Relaxed surfaces of Ba3Al5 (P63/mmc)

Miller indices refer to the conventional cell with roughly a = 6.0 Å, c = 14.8 Å. A slab's termination, or an adsorbate's site, needn't be the most stable one. Unless it was free, the lattice is the bulk crystal's, which may come from another functional.

A (0001) slab (20 Al and 12 Ba atoms), relaxed in r2SCAN:
32
Lattice="6.0413 0 0 0 10.4639 0 0 0 30.6549" pbc="T T F"
Ba 0 0.014 8.582
Al 3.021 8.817 9.448
Ba 0 6.745 9.498
Ba 3.021 1.997 9.647
Al 0 3.364 9.897
Al 3.021 6.975 11.531
Al 1.475 9.55 11.561
Al 4.566 9.55 11.561
Al 0 1.444 11.747
Al 1.648 4.514 11.677
Al 4.393 4.514 11.677
Ba 3.021 1.752 13.422
Ba 0 6.985 13.493
Al 0 3.471 13.581
Al 3.021 8.724 13.62
Ba 0 0.015 15.334
Ba 3.021 5.216 15.321
Al 0 6.971 17.035
Al 3.021 1.761 17.074
Ba 0 3.48 17.232
Ba 3.021 8.71 17.162
Al 3.021 3.788 18.908
Al 1.372 0.718 18.978
Al 4.669 0.718 18.978
Al 1.545 6.146 19.094
Al 4.496 6.146 19.094
Al 0 8.721 19.124
Al 3.021 1.868 20.757
Ba 0 3.235 21.008
Al 0 6.879 21.207
Ba 3.021 8.95 21.157
Ba 3.021 5.218 22.072
